Relaxed surfaces of TiW2Re (F-43m)

Miller indices refer to the conventional cell with roughly a = 6.3 Å. A slab's termination, or an adsorbate's site, needn't be the most stable one. Unless it was free, the lattice is the bulk crystal's, which may come from another functional.

A (110) slab (7 Re, 7 Ti and 14 W atoms), relaxed in r2SCAN:
28
Lattice="4.4349 0 0 0 6.2719 0 0 0 28.0447" pbc="T T F"
Ti 0 0.024 7.314
W 2.217 4.677 7.382
Re 2.217 1.597 7.481
W 0 3.133 7.495
W 0 1.559 9.588
Ti 2.217 3.139 9.604
Re 0 4.713 9.566
W 2.217 6.263 9.566
Re 2.217 1.565 11.803
W 0 3.132 11.819
W 2.217 4.704 11.801
Ti 0 6.27 11.806
W 0 1.565 14.022
Ti 2.217 3.133 14.022
Re 0 4.699 14.022
W 2.217 6.266 14.022
Re 2.217 1.565 16.242
W 0 3.132 16.226
W 2.217 4.704 16.244
Ti 0 6.27 16.238
Ti 2.217 3.139 18.44
W 0 1.559 18.456
Re 0 4.713 18.479
W 2.217 6.263 18.479
W 0 3.133 20.55
Re 2.217 1.597 20.564
Ti 0 0.024 20.731
W 2.217 4.677 20.663

A (111) slab (4 Re, 4 Ti and 8 W atoms), relaxed in r2SCAN with the first 6 atoms held:
16
Lattice="4.4349 0 0 -2.2175 3.8407 0 0 0 28.3191" pbc="T T F"
W 2.217 1.28 11.896
Re 0 0 12.802
Ti 0 2.56 13.707
W 2.217 1.28 14.612
W 0 0 15.517
Re 0 2.56 16.423
W 0 0 7.632
W 0 2.56 8.393
Re 2.217 1.28 8.998
Ti 0 0 10.111
W 0 2.56 10.979
Ti 2.217 1.28 17.334
W 0 0 18.233
W 0 2.56 19.175
Re 2.217 1.28 19.905
Ti 0 0 20.808

A (331) slab (8 Re, 8 Ti and 16 W atoms), relaxed in r2SCAN with the first 12 atoms held:
32
Lattice="4.4349 0 0 2.2175 9.6657 0 0 0 25.8913" pbc="T T F"
Re 2.217 8.648 10.967
Ti 4.435 7.122 11.327
W 2.217 5.596 11.687
W 4.435 4.07 12.046
Re 2.217 2.544 12.406
Ti 4.435 1.017 12.766
W 4.435 9.157 13.125
W 2.217 7.631 13.485
Re 4.435 6.105 13.845
Ti 2.217 4.578 14.205
W 4.435 3.052 14.564
W 2.217 1.526 14.924
W 2.217 4.472 7.608
W 4.435 2.966 7.891
Re 2.217 1.537 8.219
Ti 2.217 9.631 8.403
W 4.435 8.099 8.817
W 2.217 6.63 9.246
Re 4.435 5.096 9.416
Ti 2.217 3.558 9.927
W 4.435 2.017 10.253
W 2.217 0.476 10.594
Re 4.435 0.034 15.291
Ti 4.435 8.145 15.625
W 2.217 6.616 15.983
W 4.435 5.068 16.389
Re 2.217 3.571 16.651
Ti 4.435 2.099 17.153
W 2.217 0.531 17.425
W 2.217 8.672 17.654
Re 4.435 7.203 17.959
Ti 2.217 5.67 18.368

A (311) slab (7 Re, 7 Ti and 14 W atoms), relaxed in r2SCAN with the first 10 atoms held:
28
Lattice="4.4349 0 0 -2.2175 7.3545 0 0 0 27.5046" pbc="T T F"
Ti 0 0 11.625
Re 2.217 4.68 12.098
W 2.217 2.006 12.57
W 0 6.686 13.043
Ti 0 4.012 13.516
Re 0 1.337 13.989
W 2.217 6.017 14.461
W 2.217 3.343 14.934
Ti 2.217 0.669 15.407
Re 0 5.349 15.88
W 2.217 2.503 7.626
Ti 0 6.713 7.856
Re 0 3.92 8.359
W 0 1.354 8.827
W 2.217 5.978 9.172
Ti 2.217 3.348 9.853
Re 2.217 0.64 10.14
W 0 5.362 10.659
W 0 2.652 11.155
W 0 2.676 16.347
W 0 0.037 16.842
Ti 2.217 4.704 17.268
Re 2.217 2.017 17.829
W 0 6.694 18.257
W 0 3.986 18.769
Ti 0 1.233 19.229
Re 2.217 5.878 19.426
W 2.217 3.326 19.947

A (210) slab (16 Re, 16 Ti and 32 W atoms), relaxed in r2SCAN:
64
Lattice="6.2719 0 0 0 14.0244 0 0 0 25.9595" pbc="T T F"
Ti 6.257 13.964 7.467
W 3.123 13.844 7.601
W 1.558 11.925 8.092
Re 4.702 11.955 8.161
Re 1.463 4.909 8.3
W 4.832 5.244 8.275
Ti 3.107 2.938 8.653
Ti 6.249 9.761 8.684
W 0.007 2.906 8.879
W 3.155 9.848 8.854
Re 1.547 0.723 9.437
W 4.693 0.733 9.423
W 1.617 7.663 9.366
Re 4.679 7.68 9.468
W 3.146 5.623 10.216
Ti 3.132 12.613 10.226
W 6.271 12.6 10.193
Ti 0.025 5.64 10.26
Re 1.564 10.483 10.835
W 1.568 3.484 10.883
Re 4.698 3.518 10.857
W 4.715 10.49 10.853
W 0.019 8.412 11.537
W 3.138 1.405 11.57
Ti 6.265 1.385 11.596
Ti 3.137 8.408 11.569
Re 1.58 6.316 12.313
W 4.704 6.321 12.322
W 1.561 13.318 12.281
Re 4.704 13.323 12.278
W 0 4.207 12.982
Ti 3.135 4.209 12.979
W 3.136 11.22 12.977
Ti 6.271 11.217 12.98
W 1.568 9.106 13.637
Re 4.716 9.111 13.646
Re 1.568 2.104 13.682
W 4.697 2.109 13.679
Ti 3.129 0.017 14.363
Ti 0.001 7.019 14.39
W 3.155 7.015 14.422
W 0.002 14.022 14.39
W 1.579 4.937 15.106
Re 4.7 4.944 15.124
Re 1.562 11.909 15.103
W 4.704 11.942 15.077
Ti 6.268 2.813 15.733
W 0.01 9.804 15.743
Ti 3.161 9.786 15.7
W 3.135 2.827 15.767
W 1.557 0.669 16.537
Re 4.683 0.679 16.523
Re 1.543 7.747 16.492
W 4.753 7.764 16.593
W 0.019 5.579 17.105
W 3.143 12.521 17.081
Ti 3.113 5.666 17.275
Ti 6.243 12.489 17.306
W 1.696 10.183 17.685
Re 4.599 10.518 17.66
Re 1.566 3.472 17.799
W 4.694 3.501 17.867
W 6.259 1.583 18.358
Ti 3.121 1.463 18.493

A (211) slab (8 Re, 8 Ti and 16 W atoms), relaxed in r2SCAN with the first 16 atoms held:
32
Lattice="4.4349 0 0 0 10.8633 0 0 0 23.7017" pbc="T T F"
Re 2.217 0.905 9.93
Ti 2.217 3.621 9.93
W 2.217 6.337 9.93
W 2.217 9.053 9.93
Ti 0 0 11.211
W 0 2.716 11.211
W 0 5.432 11.211
Re 0 8.147 11.211
W 2.217 1.811 12.491
Re 2.217 4.526 12.491
Ti 2.217 7.242 12.491
W 2.217 9.958 12.491
Re 0 0.905 13.771
Ti 0 3.621 13.771
W 0 6.337 13.771
W 0 9.053 13.771
Ti 2.217 0.169 7.423
W 2.217 2.848 7.512
W 2.217 5.541 7.574
Re 2.217 8.233 7.579
Re 0 4.536 8.628
Ti 0 7.25 8.615
W 0 9.959 8.609
W 0 1.823 8.685
W 2.217 5.437 15.027
W 2.217 2.704 15.098
Re 2.217 8.127 15.065
Ti 2.217 10.836 15.056
W 0 1.671 16.136
Re 0 4.408 16.095
W 0 9.847 16.183
Ti 0 7.082 16.272

A (221) slab (10 Re, 10 Ti and 20 W atoms), relaxed in r2SCAN with the first 16 atoms held:
40
Lattice="4.4349 0 0 0 13.3047 0 0 0 25.7158" pbc="T T F"
Re 2.217 2.957 11.029
W 0 9.609 11.029
Ti 0 1.478 11.551
W 2.217 8.131 11.551
W 2.217 0 12.074
Re 0 6.652 12.074
Ti 2.217 5.174 12.597
W 0 11.826 12.597
W 0 3.696 13.119
Re 2.217 10.348 13.119
W 2.217 2.217 13.642
Ti 0 8.87 13.642
Re 0 0.739 14.165
W 2.217 7.392 14.165
W 0 5.913 14.687
Ti 2.217 12.566 14.687
Ti 0 13.23 7.545
W 2.217 11.73 8.005
Ti 2.217 3.667 8.528
W 0 10.324 8.556
W 0 2.182 9.045
Re 2.217 8.874 9.05
Ti 0 7.372 9.388
W 2.217 0.734 9.471
W 2.217 5.939 10.001
Re 0 12.54 9.987
W 0 4.445 10.47
Ti 2.217 11.093 10.517
Re 2.217 4.461 15.225
W 0 11.037 15.383
Ti 0 2.986 15.699
W 2.217 9.567 15.705
Re 0 8.147 16.136
W 2.217 1.49 16.375
W 0 0.049 16.691
Ti 2.217 6.723 16.792
Re 2.217 11.928 16.991
W 0 5.223 17.255
W 2.217 3.773 17.662
Re 0 2.348 18.03
